Relaxed point defects in CuZn2InS4 (I-42m)

Each is one defect in a periodic cell, named by the atoms that it adds and removes. Nearby atoms may have rearranged, and its site needn't be the most stable one. Unless it was free, the lattice is the bulk crystal's, which may come from another functional.

Co in place of one In atom (CoCu6In5S24Zn12, atomic moments summing to 3.6 μB), relaxed in r2SCAN:
48
Lattice="2.7268 -8.1805 -5.4791 2.7268 8.1805 -5.4791 8.1805 -2.7268 5.4791" pbc="T T T"
Zn 5.479 -2.697 -8.165
Zn 8.147 -0.016 -8.161
Zn 5.461 2.693 -8.166
S 4.024 -4.032 -6.881
S 6.794 -1.344 -6.785
S 4.14 1.339 -6.787
In 5.464 -5.476 -5.477
Cu 8.158 -2.684 -5.506
Co 5.465 -0.002 -5.488
Cu 2.761 2.676 -5.517
Cu 8.118 2.675 -5.451
Cu 2.736 8.164 -5.478
Cu 2.783 -2.692 -5.436
S 4.13 -1.323 -4.179
S 6.785 1.324 -4.166
S 4.02 -6.904 -4.062
S 6.896 -4.012 -4.079
S 12.352 -4.021 -4.061
S 9.513 -1.446 -4.056
S 4.004 4.026 -4.072
Zn 5.431 -2.686 -2.796
Zn 2.761 -0.017 -2.804
Zn 8.139 -0.006 -2.793
Zn 5.457 2.679 -2.793
Zn 8.184 -5.449 -2.743
Zn 10.956 -2.707 -2.676
Zn 8.17 5.451 -2.741
S 9.621 -9.629 -1.414
S 6.755 -6.745 -1.396
S 9.617 -4.17 -1.397
S 4.172 -4.136 -1.42
S 1.307 -1.284 -1.441
S 6.725 -1.294 -1.414
S 4.16 1.27 -1.423
S 9.609 1.261 -1.435
S 6.721 4.15 -1.428
In 8.211 -8.174 0.007
In 2.722 -2.718 -0.003
In 8.146 -2.743 -0.009
Cu 5.442 -0.008 0.012
In 8.187 2.727 -0.005
S 9.657 -6.738 1.433
S 6.711 -4.195 1.409
S 4.141 -1.282 1.434
S 9.597 -1.301 1.39
S 6.744 1.289 1.407
Zn 8.184 -5.458 2.739
Zn 8.183 -0.002 2.737

Co in place of one In atom (CoCu6In5S24Zn12, charge +2, atomic moments summing to 1.9 μB), relaxed in r2SCAN:
48
Lattice="2.7268 -8.1805 -5.4791 2.7268 8.1805 -5.4791 8.1805 -2.7268 5.4791" pbc="T T T"
Zn 5.48 -2.678 -8.178
Zn 8.142 -0.005 -8.156
Zn 5.458 2.684 -8.166
S 4.033 -4.014 -6.884
S 6.792 -1.325 -6.778
S 4.131 1.335 -6.782
In 5.468 -5.461 -5.46
Cu 8.13 -2.673 -5.527
Co 5.456 -0.004 -5.476
Cu 2.771 2.666 -5.532
In 5.443 5.466 -5.47
Cu 2.792 -2.675 -5.446
Cu 8.11 2.644 -5.443
S 4.138 -1.343 -4.187
S 6.777 1.318 -4.167
S 4.018 -6.903 -4.061
S 6.904 -4.005 -4.06
S 12.352 -4.023 -4.074
S 9.491 -1.454 -4.067
S 3.988 4.017 -4.071
Zn 5.434 -2.697 -2.771
Zn 2.784 -0.015 -2.803
Zn 8.151 -0.002 -2.791
Zn 5.45 2.683 -2.801
Zn 8.191 -5.448 -2.739
Zn 10.966 -2.709 -2.704
Zn 8.145 5.446 -2.725
S 1.305 -1.272 -1.457
S 9.626 -9.627 -1.428
S 6.761 -6.742 -1.391
S 4.172 -4.151 -1.407
S 9.632 -4.16 -1.4
S 6.734 -1.288 -1.417
S 4.165 1.276 -1.421
S 9.624 1.255 -1.432
S 6.691 4.149 -1.419
In 8.216 -8.174 0.027
In 8.146 -2.752 0.008
Cu 0.016 -0.006 -0.025
Cu 5.438 -0.012 -0.01
In 8.181 2.714 0.004
S 9.682 -6.728 1.43
S 6.681 -4.215 1.414
S 4.139 -1.272 1.441
S 9.618 -1.309 1.394
S 6.733 1.276 1.407
Zn 8.187 -5.461 2.735
Zn 8.198 0.003 2.731

Co in place of one In atom (CoCu6In5S24Zn12, charge -2, atomic moments summing to 1.9 μB), loosely relaxed in r2SCAN:
48
Lattice="2.7268 -8.1805 -5.4791 2.7268 8.1805 -5.4791 8.1805 -2.7268 5.4791" pbc="T T T"
Zn 5.549 -2.647 -8.155
Zn 8.112 -0.048 -8.153
Zn 5.399 2.67 -8.152
S 4.036 -4.007 -6.901
S 6.799 -1.306 -6.777
S 4.147 1.342 -6.784
In 5.462 -5.443 -5.476
Cu 8.149 -2.677 -5.541
In 10.894 0.006 -5.462
Cu 2.775 2.683 -5.539
In 5.453 5.423 -5.481
Cu 2.733 8.175 -5.473
Cu 2.774 -2.694 -5.441
Co 5.358 -0.093 -5.446
Cu 8.131 2.665 -5.436
S 6.763 1.306 -4.23
S 4.023 -6.88 -4.07
S 6.908 -4.002 -4.074
S 12.345 -4.025 -4.071
S 4.069 -1.4 -4.087
S 9.48 -1.444 -4.056
S 4.006 4.018 -4.062
Zn 5.413 -2.696 -2.763
Zn 2.791 -0.039 -2.769
Zn 8.088 0.057 -2.835
Zn 5.515 2.638 -2.845
Zn 8.188 -5.44 -2.739
Zn 10.992 -2.647 -2.676
Zn 10.911 2.716 -2.744
Zn 8.173 5.447 -2.748
S 9.612 -9.617 -1.41
S 6.753 -6.742 -1.419
S 4.168 -4.175 -1.409
S 9.635 -4.159 -1.417
S 1.295 -1.298 -1.413
S 6.755 -1.3 -1.404
S 4.172 1.301 -1.403
S 9.606 1.265 -1.436
S 6.727 4.145 -1.434
In 8.195 -2.729 -0.002
Cu 5.454 -0.008 0.007
In 8.198 2.733 -0.026
S 9.631 -6.74 1.402
S 6.736 -4.177 1.398
S 4.152 -1.289 1.413
S 9.635 -1.289 1.415
S 6.759 1.293 1.406
Zn 8.204 0 2.744

Co in place of one In atom (CoCu6In5S24Zn12, charge -1, atomic moments summing to 2.8 μB), relaxed in r2SCAN:
48
Lattice="2.7268 -8.1805 -5.4791 2.7268 8.1805 -5.4791 8.1805 -2.7268 5.4791" pbc="T T T"
Zn 5.489 -2.69 -8.156
Zn 8.129 -0.03 -8.151
Zn 5.436 2.676 -8.157
S 4.014 -4.031 -6.883
S 6.808 -1.359 -6.791
S 4.109 1.35 -6.792
In 5.459 -5.463 -5.477
Cu 8.155 -2.698 -5.512
Co 5.467 0.002 -5.487
In 10.916 0.003 -5.465
Cu 2.759 2.69 -5.515
Cu 8.129 2.683 -5.455
In 5.453 5.444 -5.484
Cu 2.737 8.167 -5.477
Cu 2.776 -2.694 -5.434
S 4.113 -1.337 -4.17
S 6.801 1.35 -4.155
S 4.023 -6.895 -4.066
S 6.897 -4.019 -4.074
S 12.347 -4.025 -4.065
S 9.492 -1.45 -4.057
S 4.003 4.03 -4.066
Zn 5.421 -2.675 -2.806
Zn 2.784 -0.025 -2.804
Zn 8.128 0.016 -2.795
Zn 5.467 2.674 -2.796
Zn 8.186 -5.451 -2.746
Zn 10.957 -2.695 -2.676
Zn 8.172 5.448 -2.744
S 9.615 -9.626 -1.411
S 6.755 -6.745 -1.406
S 9.619 -4.179 -1.403
S 4.175 -4.144 -1.43
S 1.311 -1.288 -1.435
S 6.738 -1.302 -1.41
S 4.16 1.279 -1.408
S 9.611 1.271 -1.429
S 6.728 4.148 -1.425
In 8.172 -2.739 -0.009
Cu 5.446 -0.015 0.009
In 8.19 2.728 -0.011
S 9.648 -6.749 1.424
S 6.726 -4.184 1.402
S 4.139 -1.285 1.43
S 9.609 -1.298 1.399
S 6.75 1.285 1.402
Zn 8.187 -5.46 2.736
Zn 8.19 -0.005 2.737

Co in place of one In atom (CoCu6In5S24Zn12, charge +1, atomic moments summing to 1 μB), relaxed in r2SCAN:
48
Lattice="2.7268 -8.1805 -5.4791 2.7268 8.1805 -5.4791 8.1805 -2.7268 5.4791" pbc="T T T"
Zn 5.49 -2.686 -8.172
Zn 8.143 -0.015 -8.166
Zn 5.454 2.686 -8.171
S 4.032 -4.016 -6.888
S 6.798 -1.331 -6.784
S 4.132 1.34 -6.788
In 5.46 -5.464 -5.465
Cu 8.135 -2.677 -5.522
Co 5.461 -0.003 -5.478
Cu 2.768 2.666 -5.529
In 5.446 5.454 -5.476
Cu 2.795 -2.676 -5.432
Cu 8.104 2.663 -5.433
S 4.13 -1.334 -4.176
S 6.787 1.322 -4.157
S 4.013 -6.902 -4.059
S 6.903 -4.011 -4.07
S 12.363 -4.022 -4.068
S 9.493 -1.452 -4.067
S 3.992 4.011 -4.07
Zn 5.441 -2.683 -2.785
Zn 2.773 -0.019 -2.797
Zn 8.147 -0.005 -2.784
Zn 5.444 2.665 -2.79
Zn 8.188 -5.448 -2.737
Zn 10.972 -2.704 -2.704
Zn 8.146 5.452 -2.73
S 9.62 -9.623 -1.424
S 6.751 -6.744 -1.393
S 9.639 -4.159 -1.41
S 4.176 -4.142 -1.42
S 1.303 -1.284 -1.444
S 6.737 -1.29 -1.418
S 4.153 1.274 -1.417
S 9.626 1.257 -1.431
S 6.692 4.147 -1.419
In 8.207 -8.173 0.015
In 8.155 -2.75 -0.006
Cu 0.012 -0.006 -0.008
Cu 5.445 -0.008 0.004
In 8.185 2.72 0
S 9.669 -6.734 1.424
S 6.69 -4.202 1.41
S 4.137 -1.281 1.432
S 9.611 -1.308 1.391
S 6.737 1.283 1.409
Zn 8.188 -5.457 2.734
Zn 8.194 0.004 2.731
